Relaxed structures from a DFT study of Cl on N's site in GaN (P63mc)

They can include metastable forms and reference structures, such as a clean host or a free molecule. Learned potentials proposed many of the starting structures, and made any amorphous part.

A periodic cell (ClGa78N77, charge +2), relaxed in HSE06:
156
Lattice="11.1469 -2.7582 5.178 -1.5924 -8.2745 10.356 6.3697 -5.5163 -10.356" pbc="T T T"
N 7.96 -6.462 -8.371
Ga 6.341 -7.371 -7.73
N 6.365 -7.358 -5.798
N 9.55 -7.354 -5.801
N 12.712 -7.364 -5.823
N 4.778 -4.603 -5.798
Ga 6.375 -9.196 -5.176
Ga 9.564 -9.191 -5.174
Ga 4.773 -6.441 -5.165
Ga 7.957 -6.435 -5.174
Ga 11.136 -6.439 -5.167
N 6.372 -9.202 -3.22
N 9.558 -9.192 -3.223
N 12.739 -9.192 -3.227
N 15.925 -9.193 -3.219
N 4.778 -6.442 -3.22
N 7.959 -6.436 -3.226
N 11.147 -6.438 -3.224
N 3.185 -3.683 -3.222
N 6.371 -3.677 -3.227
Ga 4.773 -10.101 -2.605
Ga 7.97 -10.102 -2.602
Ga 11.151 -10.111 -2.591
Ga 14.323 -10.116 -2.588
Ga 6.372 -7.355 -2.589
Ga 12.732 -7.358 -2.585
Ga 15.895 -7.372 -2.551
Ga 9.553 -7.349 -2.595
Ga 4.784 -4.603 -2.597
Ga 7.959 -4.599 -2.588
Cl 6.37 -12.871 -0.679
N 11.135 -4.602 -0.653
N 4.757 -10.075 -0.641
N 7.985 -10.077 -0.639
N 11.152 -10.111 -0.635
N 14.332 -10.109 -0.636
N 6.377 -7.365 -0.636
N 12.741 -7.352 -0.635
N 3.178 -7.329 -0.64
N 9.559 -7.332 -0.643
N 4.801 -4.614 -0.646
N 7.963 -4.596 -0.637
N 3.207 -1.876 -0.641
Ga 11.218 -11.947 0.001
Ga 14.342 -11.941 -0.002
Ga 6.373 -9.184 0.018
Ga 12.746 -9.187 0.001
Ga 9.593 -9.137 0
Ga 4.79 -6.443 -0.004
Ga 7.961 -6.429 0
Ga 11.151 -6.432 -0.004
Ga 14.333 -6.444 0.005
Ga 3.221 -3.739 -0.004
Ga 6.377 -3.679 -0.001
Ga 9.551 -3.681 -0.008
Ga 4.441 -11.76 0.133
Ga 8.299 -11.761 0.136
Ga 1.59 -1.307 0.132
N 3.188 -9.195 1.945
N 4.782 -6.437 1.946
N 3.191 -3.678 1.945
N 9.549 -14.707 1.959
N 11.148 -11.951 1.953
N 4.754 -11.941 1.986
N 7.983 -11.941 1.988
N 14.33 -11.948 1.953
N 6.37 -9.197 1.961
N 9.554 -9.196 1.95
N 12.736 -9.193 1.952
N 1.59 -6.435 1.962
N 7.963 -6.435 1.951
N 11.146 -6.439 1.951
N 6.371 -3.679 1.95
N 9.557 -3.675 1.953
Ga 6.368 -12.873 2.58
Ga 9.583 -12.886 2.628
Ga 12.742 -12.87 2.59
Ga 4.777 -10.083 2.626
Ga 7.963 -10.083 2.628
Ga 11.149 -10.11 2.594
Ga 14.328 -10.105 2.586
Ga 3.193 -7.353 2.577
Ga 9.551 -7.355 2.585
Ga 12.738 -7.358 2.587
Ga 6.372 -7.347 2.59
Ga 1.594 -4.589 2.576
Ga 4.784 -4.603 2.589
Ga 7.96 -4.598 2.587
Ga 11.137 -4.607 2.57
Ga 3.21 -1.856 2.624
Ga 6.368 -1.846 2.583
N 14.285 -15.631 4.535
N 6.366 -12.874 4.521
N 12.734 -12.869 4.546
N 1.61 -10.127 4.527
N 11.143 -10.113 4.546
N 3.204 -7.363 4.526
N 6.371 -7.356 4.539
N 9.534 -7.376 4.537
N 12.737 -7.352 4.544
N 1.6 -4.576 4.526
N 4.777 -4.6 4.54
N 7.964 -4.595 4.54
N 11.12 -4.632 4.534
N 9.556 -12.873 4.56
N 4.777 -10.111 4.558
N 7.956 -10.115 4.56
Ga 1.643 -6.407 5.107
Ga 12.667 -14.71 5.177
Ga 4.779 -11.953 5.181
Ga 7.954 -11.957 5.178
Ga 11.142 -11.944 5.19
Ga 14.296 -11.895 5.174
Ga 3.185 -9.194 5.18
Ga 6.367 -9.187 5.189
Ga 9.549 -9.206 5.19
Ga 12.729 -9.19 5.182
Ga 11.112 -6.493 5.173
Ga 4.788 -6.435 5.175
Ga 7.955 -6.436 5.174
Ga 6.365 -3.684 5.178
Ga 9.539 -3.684 5.194
N 12.737 -14.715 7.125
N 7.954 -11.957 7.123
N 11.148 -11.95 7.144
N 3.178 -9.191 7.136
N 6.363 -9.192 7.134
N 9.553 -9.197 7.145
N 1.626 -6.418 7.083
N 4.782 -6.434 7.129
N 7.962 -6.432 7.124
N 11.145 -6.433 7.121
Ga 0 -7.355 7.261
Ga 9.544 -12.875 7.752
Ga 12.745 -12.876 7.756
Ga 1.6 -10.125 7.751
Ga 4.777 -10.116 7.766
Ga 7.949 -10.121 7.752
Ga 11.147 -10.112 7.772
Ga 3.201 -7.356 7.751
Ga 6.376 -7.355 7.761
Ga 9.549 -7.35 7.755
N 4.77 -10.112 9.72
N 7.944 -10.122 9.704
N 3.233 -7.356 9.716
N 6.397 -7.361 9.714
N 9.559 -7.336 9.705
N 11.149 -10.111 9.761
Ga 11.15 -12.005 10.283
Ga 9.506 -9.168 10.283
Ga 3.194 -9.2 10.371
Ga 6.363 -9.197 10.351
N 11.147 -11.989 12.26
N 6.364 -9.191 12.306
N 9.521 -9.176 12.26
Ga 7.947 -10.116 12.926

A periodic cell (ClGa78N77, charge +2), relaxed in DD-r2SCAN (18.4% exact exchange):
156
Lattice="11.0986 -2.7462 5.1569 -1.5855 -8.2385 10.3138 6.342 -5.4924 -10.3138" pbc="T T T"
N 7.925 -6.433 -8.338
Ga 6.313 -7.338 -7.699
N 6.337 -7.326 -5.775
N 9.509 -7.322 -5.777
N 12.656 -7.332 -5.8
N 4.757 -4.583 -5.775
Ga 6.347 -9.155 -5.155
Ga 9.522 -9.151 -5.153
Ga 7.922 -6.406 -5.153
Ga 4.752 -6.412 -5.143
Ga 11.088 -6.41 -5.145
N 6.344 -9.162 -3.207
N 9.517 -9.152 -3.21
N 12.684 -9.152 -3.214
N 15.855 -9.153 -3.206
N 4.757 -6.413 -3.207
N 7.924 -6.407 -3.213
N 11.099 -6.41 -3.211
N 3.171 -3.667 -3.209
N 6.343 -3.661 -3.214
Ga 4.752 -10.056 -2.594
Ga 7.936 -10.057 -2.592
Ga 11.103 -10.067 -2.581
Ga 14.261 -10.071 -2.577
Ga 6.344 -7.323 -2.578
Ga 9.511 -7.316 -2.584
Ga 12.677 -7.325 -2.574
Ga 4.764 -4.582 -2.586
Ga 7.924 -4.578 -2.577
Ga 15.826 -7.339 -2.541
Cl 6.343 -12.814 -0.677
N 11.087 -4.582 -0.651
N 11.103 -10.066 -0.632
N 14.27 -10.064 -0.634
N 4.737 -10.03 -0.639
N 7.95 -10.033 -0.637
N 3.164 -7.296 -0.637
N 6.349 -7.333 -0.634
N 9.517 -7.3 -0.641
N 12.685 -7.319 -0.633
N 4.78 -4.593 -0.644
N 7.928 -4.575 -0.635
N 3.193 -1.867 -0.639
Ga 11.169 -11.894 0.001
Ga 14.28 -11.889 -0.001
Ga 6.345 -9.143 0.017
Ga 9.551 -9.097 0
Ga 12.69 -9.147 0.001
Ga 4.769 -6.414 -0.004
Ga 7.926 -6.401 0
Ga 11.103 -6.403 -0.004
Ga 14.271 -6.416 0.005
Ga 3.207 -3.722 -0.004
Ga 6.35 -3.662 -0.001
Ga 9.51 -3.664 -0.008
Ga 4.423 -11.709 0.132
Ga 8.261 -11.71 0.135
Ga 1.583 -1.299 0.131
N 11.099 -11.899 1.944
N 14.267 -11.896 1.945
N 3.174 -9.154 1.936
N 9.512 -9.156 1.942
N 12.68 -9.153 1.944
N 4.761 -6.409 1.937
N 7.928 -6.407 1.943
N 11.097 -6.411 1.943
N 3.177 -3.661 1.937
N 6.343 -3.663 1.942
N 9.516 -3.659 1.944
N 9.508 -14.643 1.95
N 4.734 -11.889 1.977
N 7.948 -11.889 1.98
N 6.343 -9.157 1.953
N 1.583 -6.406 1.953
Ga 6.34 -12.817 2.571
Ga 9.541 -12.829 2.618
Ga 12.686 -12.814 2.58
Ga 11.101 -10.066 2.583
Ga 14.266 -10.061 2.575
Ga 4.757 -10.039 2.616
Ga 7.928 -10.039 2.618
Ga 3.179 -7.32 2.566
Ga 6.344 -7.315 2.579
Ga 9.509 -7.322 2.575
Ga 12.683 -7.326 2.576
Ga 1.587 -4.568 2.566
Ga 4.763 -4.582 2.579
Ga 7.925 -4.578 2.576
Ga 11.089 -4.586 2.56
Ga 3.195 -1.847 2.613
Ga 6.34 -1.838 2.573
N 14.223 -15.562 4.516
N 6.338 -12.818 4.503
N 9.514 -12.817 4.542
N 12.678 -12.813 4.527
N 1.603 -10.083 4.509
N 4.757 -10.067 4.539
N 7.921 -10.071 4.541
N 11.094 -10.068 4.528
N 3.19 -7.33 4.508
N 6.343 -7.324 4.52
N 9.492 -7.344 4.518
N 12.682 -7.319 4.525
N 1.592 -4.556 4.507
N 4.756 -4.579 4.521
N 7.929 -4.575 4.521
N 11.072 -4.611 4.515
Ga 1.636 -6.379 5.086
Ga 12.612 -14.646 5.155
Ga 4.758 -11.901 5.161
Ga 7.919 -11.905 5.157
Ga 11.093 -11.892 5.17
Ga 14.234 -11.843 5.153
Ga 3.171 -9.153 5.159
Ga 9.507 -9.166 5.169
Ga 6.339 -9.147 5.168
Ga 12.673 -9.149 5.162
Ga 11.063 -6.464 5.152
Ga 4.767 -6.407 5.154
Ga 7.92 -6.407 5.153
Ga 6.337 -3.668 5.157
Ga 9.497 -3.668 5.172
N 12.682 -14.651 7.096
N 7.92 -11.905 7.094
N 11.099 -11.898 7.115
N 3.164 -9.151 7.107
N 6.335 -9.151 7.104
N 9.512 -9.156 7.115
N 1.619 -6.389 7.054
N 4.761 -6.405 7.1
N 7.927 -6.404 7.094
N 11.097 -6.404 7.092
Ga 0 -7.322 7.233
Ga 9.503 -12.819 7.721
Ga 12.689 -12.82 7.725
Ga 1.593 -10.081 7.72
Ga 4.756 -10.072 7.735
Ga 7.915 -10.077 7.721
Ga 11.098 -10.068 7.742
Ga 3.188 -7.323 7.72
Ga 6.349 -7.322 7.729
Ga 9.508 -7.317 7.724
N 4.749 -10.068 9.68
N 7.909 -10.078 9.664
N 11.101 -10.067 9.721
N 3.218 -7.324 9.676
N 6.37 -7.328 9.674
N 9.518 -7.304 9.665
Ga 11.101 -11.952 10.242
Ga 9.465 -9.127 10.242
Ga 3.18 -9.16 10.329
Ga 6.335 -9.156 10.309
N 11.098 -11.937 12.21
N 9.48 -9.135 12.21
N 6.336 -9.151 12.256
Ga 7.912 -10.071 12.874

A periodic cell (ClGa78N77, charge +2), relaxed in r2SCAN:
156
Lattice="11.1433 -2.7573 5.1844 -1.5919 -8.2718 10.3687 6.3676 -5.5145 -10.3687" pbc="T T T"
N 7.957 -6.459 -8.382
Ga 6.338 -7.368 -7.739
N 6.363 -7.355 -5.806
N 9.547 -7.352 -5.809
N 12.707 -7.361 -5.831
N 4.776 -4.601 -5.806
Ga 6.373 -9.193 -5.181
Ga 9.56 -9.188 -5.18
Ga 4.772 -6.438 -5.17
Ga 7.954 -6.432 -5.18
Ga 11.132 -6.436 -5.172
N 6.37 -9.198 -3.225
N 9.555 -9.189 -3.229
N 12.735 -9.189 -3.232
N 15.919 -9.19 -3.224
N 4.776 -6.439 -3.225
N 7.956 -6.433 -3.232
N 11.143 -6.436 -3.229
N 3.184 -3.681 -3.228
N 6.368 -3.676 -3.233
Ga 4.771 -10.097 -2.607
Ga 7.967 -10.098 -2.605
Ga 11.148 -10.107 -2.593
Ga 14.318 -10.112 -2.59
Ga 6.369 -7.352 -2.591
Ga 12.728 -7.355 -2.587
Ga 15.89 -7.369 -2.554
Ga 9.55 -7.346 -2.597
Ga 4.783 -4.6 -2.599
Ga 7.956 -4.597 -2.59
Cl 6.368 -12.866 -0.679
N 11.132 -4.6 -0.655
N 4.756 -10.07 -0.644
N 7.982 -10.072 -0.642
N 11.148 -10.107 -0.637
N 14.327 -10.105 -0.639
N 6.375 -7.362 -0.639
N 3.177 -7.326 -0.642
N 9.555 -7.329 -0.645
N 12.737 -7.349 -0.637
N 4.799 -4.612 -0.648
N 7.96 -4.594 -0.639
N 3.207 -1.875 -0.644
Ga 11.214 -11.942 0.002
Ga 14.337 -11.937 -0.001
Ga 6.371 -9.18 0.019
Ga 12.742 -9.184 0.002
Ga 9.59 -9.134 0.001
Ga 4.788 -6.44 -0.002
Ga 7.958 -6.427 0.001
Ga 11.148 -6.429 -0.003
Ga 14.328 -6.441 0.006
Ga 3.219 -3.737 -0.003
Ga 6.375 -3.677 0
Ga 9.548 -3.679 -0.007
Ga 4.439 -11.756 0.134
Ga 8.296 -11.756 0.137
Ga 1.589 -1.306 0.133
N 3.186 -9.191 1.946
N 4.78 -6.434 1.947
N 3.19 -3.676 1.947
N 9.546 -14.702 1.96
N 4.752 -11.936 1.988
N 7.98 -11.937 1.99
N 11.145 -11.947 1.954
N 14.325 -11.944 1.954
N 6.368 -9.193 1.963
N 9.551 -9.192 1.952
N 12.732 -9.19 1.953
N 1.59 -6.432 1.962
N 7.96 -6.432 1.952
N 11.142 -6.436 1.952
N 6.369 -3.678 1.951
N 9.554 -3.674 1.954
Ga 6.366 -12.868 2.584
Ga 9.58 -12.881 2.632
Ga 12.738 -12.866 2.594
Ga 4.775 -10.079 2.63
Ga 7.96 -10.079 2.632
Ga 11.146 -10.106 2.598
Ga 14.323 -10.102 2.59
Ga 9.548 -7.351 2.59
Ga 12.734 -7.355 2.591
Ga 3.192 -7.349 2.581
Ga 6.37 -7.344 2.594
Ga 1.594 -4.587 2.581
Ga 4.782 -4.601 2.594
Ga 7.957 -4.596 2.591
Ga 11.133 -4.605 2.574
Ga 3.209 -1.855 2.628
Ga 6.367 -1.845 2.588
N 14.279 -15.626 4.539
N 6.364 -12.87 4.525
N 1.609 -10.123 4.532
N 3.203 -7.36 4.531
N 6.369 -7.353 4.544
N 9.531 -7.373 4.541
N 12.733 -7.349 4.548
N 1.599 -4.574 4.53
N 4.775 -4.598 4.544
N 7.961 -4.593 4.544
N 11.115 -4.63 4.538
N 9.553 -12.868 4.565
N 12.729 -12.865 4.55
N 4.776 -10.107 4.562
N 7.953 -10.111 4.564
N 11.139 -10.109 4.55
Ga 1.641 -6.405 5.115
Ga 12.663 -14.705 5.184
Ga 7.951 -11.953 5.185
Ga 4.777 -11.949 5.188
Ga 11.138 -11.94 5.197
Ga 14.291 -11.891 5.182
Ga 3.183 -9.19 5.187
Ga 6.364 -9.184 5.197
Ga 9.545 -9.203 5.197
Ga 12.725 -9.186 5.19
Ga 11.108 -6.49 5.181
Ga 4.786 -6.432 5.182
Ga 7.952 -6.433 5.182
Ga 6.363 -3.682 5.186
Ga 9.536 -3.683 5.201
N 12.732 -14.71 7.133
N 7.952 -11.953 7.13
N 3.177 -9.188 7.144
N 6.361 -9.188 7.141
N 1.626 -6.415 7.091
N 4.78 -6.431 7.137
N 7.959 -6.43 7.132
N 11.141 -6.431 7.129
N 11.144 -11.946 7.151
N 9.55 -9.193 7.151
Ga 0 -7.352 7.279
Ga 9.541 -12.87 7.762
Ga 12.74 -12.872 7.767
Ga 1.599 -10.121 7.762
Ga 4.775 -10.112 7.777
Ga 7.947 -10.117 7.763
Ga 11.143 -10.108 7.782
Ga 3.2 -7.353 7.762
Ga 6.374 -7.352 7.771
Ga 9.546 -7.347 7.766
N 4.769 -10.108 9.731
N 7.941 -10.118 9.714
N 3.232 -7.354 9.726
N 6.395 -7.358 9.724
N 9.556 -7.334 9.716
N 11.146 -10.107 9.768
Ga 11.146 -11.999 10.297
Ga 9.504 -9.165 10.297
Ga 3.193 -9.197 10.385
Ga 6.361 -9.193 10.364
N 11.143 -11.986 12.274
N 6.361 -9.188 12.32
N 9.517 -9.172 12.274
Ga 7.944 -10.112 12.943
